Relaxed point defects in Cd4ZnTe5 (R3m)

Each is one defect in a periodic cell, named by the atoms that it adds and removes. Nearby atoms may have rearranged, and its site needn't be the most stable one. Unless it was free, the lattice is the bulk crystal's, which may come from another functional.

One Zn vacancy (Cd64Te80Zn15, charge -2), relaxed in r2SCAN+rVV10:
159
Lattice="-18.1708 0 0 -9.0854 -15.7364 0 -9.0854 5.2455 18.6466" pbc="T T T"
Cd -18.168 -15.713 0.025
Cd -20.427 -11.789 0.026
Cd -15.912 -11.793 0.027
Cd -22.692 -7.876 0.025
Cd -18.167 -7.884 0.027
Cd -13.645 -7.879 0.025
Cd -9.084 -7.868 0.026
Cd -11.356 -3.932 0.027
Cd -6.81 -3.932 0.028
Te -22.709 -13.111 1.011
Te -18.173 -13.107 1.042
Te -13.63 -13.114 1.012
Te -9.084 -13.116 0.998
Te -20.435 -9.179 1.045
Te -15.903 -9.184 1.045
Te -11.358 -9.186 1.006
Te -6.809 -9.183 1.005
Te -18.167 -5.249 1.013
Te -13.631 -5.247 1.007
Te -9.085 -5.245 1.024
Te -4.535 -5.244 1.008
Te -15.899 -1.31 0.999
Te -11.357 -1.306 1.007
Te -6.81 -1.307 1.008
Te -2.268 -1.311 1
Cd -27.258 -13.112 3.82
Cd -22.69 -13.094 3.842
Cd -13.656 -13.1 3.844
Cd -24.956 -9.189 3.831
Cd -11.382 -9.194 3.833
Cd -22.682 -5.255 3.835
Cd -18.163 -5.274 3.844
Cd -13.651 -5.263 3.834
Cd -9.082 -5.244 3.848
Cd -20.442 -1.312 3.822
Cd -15.896 -1.308 3.822
Cd -11.358 -1.279 3.833
Cd -6.815 -1.277 3.835
Cd -18.176 -12.93 3.884
Cd -20.284 -9.261 3.888
Cd -16.051 -9.272 3.888
Te -27.254 -10.486 4.806
Te -22.689 -10.474 4.814
Te -13.65 -10.481 4.817
Te -24.978 -6.557 4.816
Te -20.438 -6.578 4.816
Te -15.896 -6.588 4.816
Te -11.358 -6.561 4.817
Te -22.719 -2.621 4.811
Te -18.169 -2.627 4.809
Te -13.624 -2.627 4.808
Te -9.087 -2.616 4.816
Te -20.448 1.313 4.811
Te -15.898 1.316 4.812
Te -11.339 1.326 4.814
Te -6.844 1.329 4.815
Te -18.171 -10.489 5.143
Zn -22.678 -10.569 7.478
Zn -13.64 -10.599 7.483
Zn -27.242 -10.504 7.451
Zn -24.948 -6.569 7.464
Zn -11.386 -6.579 7.466
Zn -20.337 -6.518 7.481
Zn -15.988 -6.542 7.482
Zn -22.7 -2.611 7.458
Zn -18.162 -2.617 7.456
Zn -13.63 -2.625 7.454
Zn -9.086 -2.577 7.463
Zn -20.431 1.305 7.457
Zn -15.904 1.309 7.459
Zn -11.445 1.381 7.477
Zn -6.759 1.385 7.479
Te -20.454 -11.812 8.134
Te -15.885 -11.803 8.134
Te -18.167 -7.86 8.135
Te -29.485 -11.817 8.205
Te -25.004 -11.813 8.201
Te -27.249 -7.873 8.187
Te -22.683 -7.874 8.169
Te -13.645 -7.893 8.171
Te -24.98 -3.929 8.189
Te -20.442 -3.897 8.207
Te -15.887 -3.909 8.202
Te -11.351 -3.937 8.19
Te -22.691 -0.016 8.199
Te -18.167 -0.003 8.213
Te -13.656 -0.029 8.205
Te -9.094 0.034 8.169
Cd -20.474 -11.823 10.894
Cd -15.867 -11.822 10.892
Cd -18.164 -7.839 10.894
Cd -29.524 -11.81 11.021
Cd -24.977 -11.808 11.015
Cd -27.247 -7.875 11.007
Cd -22.676 -7.881 10.977
Cd -13.649 -7.889 10.977
Cd -24.975 -3.929 11.008
Cd -20.429 -3.927 11.021
Cd -15.905 -3.939 11.016
Cd -11.359 -3.934 11.009
Cd -22.71 0.008 11.012
Cd -18.171 0.001 11.032
Cd -13.638 -0.001 11.021
Cd -9.088 0.031 10.975
Te -29.528 -9.177 12.017
Te -24.968 -9.176 12.016
Te -20.412 -9.2 11.981
Te -15.92 -9.198 11.98
Te -22.709 -5.253 12.016
Te -13.627 -5.26 12.016
Te -27.252 -5.248 12.021
Te -18.171 -5.249 12.038
Te -24.994 -1.304 12.014
Te -20.447 -1.306 12.046
Te -15.906 -1.32 12.045
Te -11.351 -1.31 12.016
Te -22.708 2.622 12.038
Te -18.165 2.623 12.045
Te -13.632 2.614 12.039
Te -9.084 2.651 11.977
Cd -29.524 -9.177 14.828
Cd -24.983 -9.176 14.827
Cd -20.437 -9.182 14.775
Cd -15.902 -9.181 14.775
Cd -27.253 -5.245 14.838
Cd -22.714 -5.244 14.827
Cd -18.17 -5.24 14.837
Cd -13.623 -5.247 14.827
Cd -24.986 -1.31 14.826
Cd -11.352 -1.315 14.828
Cd -22.708 2.623 14.837
Cd -13.632 2.619 14.839
Cd -9.086 2.627 14.772
Cd -20.443 -1.31 14.857
Cd -15.896 -1.314 14.857
Cd -18.168 2.625 14.856
Te -31.805 -10.483 15.829
Te -22.707 -10.487 15.829
Te -18.17 -10.492 15.816
Te -29.525 -6.557 15.85
Te -20.444 -6.566 15.828
Te -15.897 -6.566 15.828
Te -24.995 1.315 15.828
Te -11.348 1.311 15.828
Te -27.255 -10.485 15.85
Te -24.984 -6.558 15.85
Te -27.254 -2.625 15.85
Te -22.721 -2.625 15.85
Te -18.172 -2.622 15.859
Te -13.62 -2.629 15.85
Te -20.441 1.312 15.859
Te -15.901 1.307 15.86
Cd -31.795 -10.481 18.644
Cd -22.711 -10.483 18.643
Cd -18.168 -10.491 18.627
Cd -34.061 -6.559 18.643
Cd -20.448 -6.561 18.643
Cd -29.517 1.308 18.644
Cd -24.988 1.308 18.643

One Cd vacancy (Cd63Te80Zn16, charge -2), relaxed in r2SCAN+rVV10:
159
Lattice="-18.1708 0 0 -9.0854 -15.7364 0 -9.0854 5.2455 18.6466" pbc="T T T"
Cd -20.442 -11.801 0.013
Cd -15.902 -11.802 0.013
Cd -11.356 -11.757 0.041
Cd -6.813 -11.753 0.042
Cd -18.172 -7.869 0.013
Cd -13.595 -7.848 0.042
Cd -4.58 -7.846 0.047
Cd -15.865 -3.952 0.037
Cd -2.308 -3.954 0.038
Cd -18.171 0.004 0.029
Cd -13.592 -0.018 0.04
Cd -9.088 -0.04 0.045
Cd -4.58 -0.021 0.04
Cd -9.085 -7.68 0.084
Cd -11.205 -4.02 0.087
Cd -6.972 -4.022 0.081
Te -22.717 -13.114 1.008
Te -18.173 -13.124 1.008
Te -13.627 -13.115 1.007
Te -9.085 -13.108 1.011
Te -20.452 -9.176 1.007
Te -15.894 -9.176 1.007
Te -11.33 -9.153 1.036
Te -6.846 -9.152 1.044
Te -18.172 -5.243 1.007
Te -13.599 -5.234 1.037
Te -4.577 -5.23 1.037
Te -15.897 -1.312 1.01
Te -11.353 -1.345 1.043
Te -6.823 -1.348 1.037
Te -2.275 -1.313 1.01
Te -9.088 -5.24 1.364
Cd -27.257 -13.076 3.835
Cd -22.706 -13.105 3.83
Cd -18.171 -13.126 3.831
Cd -13.64 -13.112 3.827
Cd -20.455 -9.176 3.83
Cd -15.895 -9.178 3.829
Cd -18.17 -5.254 3.828
Cd -20.472 -1.326 3.834
Cd -15.867 -1.328 3.835
Cd -24.984 -8.997 3.899
Cd -11.37 -9.012 3.889
Cd -22.852 -5.335 3.892
Cd -13.486 -5.339 3.891
Cd -11.2 -1.396 3.898
Cd -6.968 -1.4 3.892
Te -11.079 -6.399 4.71
Te -7.1 -6.377 4.71
Te -9.084 -2.965 4.713
Te -27.26 -10.455 4.789
Te -22.741 -10.474 4.806
Te -18.176 -10.494 4.817
Te -13.613 -10.483 4.806
Te -15.88 -6.55 4.805
Te -20.464 -6.549 4.807
Te -22.741 -2.639 4.79
Te -18.172 -2.621 4.811
Te -13.599 -2.643 4.792
Te -20.442 1.311 4.813
Te -15.904 1.31 4.811
Te -11.358 1.283 4.803
Te -6.817 1.278 4.804
Zn -24.976 -6.557 7.272
Zn -11.366 -6.561 7.272
Zn -9.084 -2.615 7.274
Zn -27.253 -10.463 7.416
Zn -22.702 -10.488 7.443
Zn -13.625 -10.492 7.442
Zn -20.437 -6.567 7.444
Zn -15.891 -6.568 7.44
Zn -22.73 -2.639 7.417
Zn -18.163 -2.634 7.449
Zn -13.607 -2.635 7.419
Zn -15.886 1.311 7.45
Zn -11.343 1.309 7.438
Zn -6.812 1.306 7.439
Zn -18.165 -10.495 7.457
Zn -20.438 1.31 7.452
Te -29.52 -11.804 8.198
Te -24.982 -11.802 8.196
Te -20.437 -11.808 8.212
Te -15.895 -11.809 8.208
Te -27.254 -7.86 8.16
Te -22.715 -7.867 8.173
Te -18.165 -7.875 8.213
Te -13.621 -7.873 8.175
Te -24.986 -3.938 8.165
Te -20.44 -3.939 8.198
Te -15.893 -3.942 8.2
Te -11.351 -3.939 8.16
Te -22.708 -0.008 8.198
Te -18.162 -0.006 8.207
Te -13.619 -0.005 8.198
Te -9.08 -0.009 8.174
Cd -29.528 -11.801 11.017
Cd -24.987 -11.801 11.015
Cd -20.445 -11.801 11.032
Cd -15.9 -11.802 11.029
Cd -27.256 -7.865 10.961
Cd -22.721 -7.864 10.988
Cd -18.172 -7.865 11.035
Cd -13.623 -7.864 10.99
Cd -24.986 -3.934 10.965
Cd -20.443 -3.932 11.017
Cd -15.9 -3.934 11.018
Cd -11.355 -3.935 10.962
Cd -22.714 0.001 11.016
Cd -18.171 0 11.028
Cd -13.628 0 11.016
Cd -9.087 -0.006 10.99
Te -29.525 -9.176 12.021
Te -24.99 -9.177 12.021
Te -20.454 -9.174 12.036
Te -15.893 -9.176 12.036
Te -27.257 -5.246 12.009
Te -22.719 -5.245 12.021
Te -18.173 -5.24 12.047
Te -13.624 -5.245 12.023
Te -24.987 -1.316 12.022
Te -20.445 -1.312 12.04
Te -15.9 -1.312 12.039
Te -11.357 -1.318 12.022
Te -22.712 2.62 12.043
Te -18.173 2.623 12.04
Te -13.635 2.62 12.044
Te -9.088 2.613 12.035
Cd -29.523 -9.186 14.837
Cd -24.992 -9.186 14.837
Cd -27.259 -5.243 14.819
Cd -22.71 -5.236 14.837
Cd -13.635 -5.236 14.839
Cd -24.976 -1.31 14.837
Cd -11.368 -1.31 14.838
Cd -20.449 -9.174 14.857
Cd -15.894 -9.174 14.857
Cd -18.173 -5.223 14.87
Cd -20.429 -1.3 14.863
Cd -15.914 -1.302 14.862
Cd -22.697 2.615 14.866
Cd -18.174 2.608 14.862
Cd -13.646 2.616 14.866
Cd -9.086 2.618 14.855
Te -18.173 -10.49 15.848
Te -29.531 -6.557 15.837
Te -24.988 -6.556 15.836
Te -27.259 -2.622 15.836
Te -31.796 -10.492 15.856
Te -27.259 -10.497 15.857
Te -22.721 -10.491 15.857
Te -20.446 -6.552 15.857
Te -15.902 -6.552 15.858
Te -22.71 -2.62 15.856
Te -18.173 -2.612 15.889
Te -13.636 -2.62 15.859
Te -24.983 1.309 15.855
Te -20.437 1.308 15.89
Te -15.91 1.308 15.885
Te -11.362 1.309 15.855
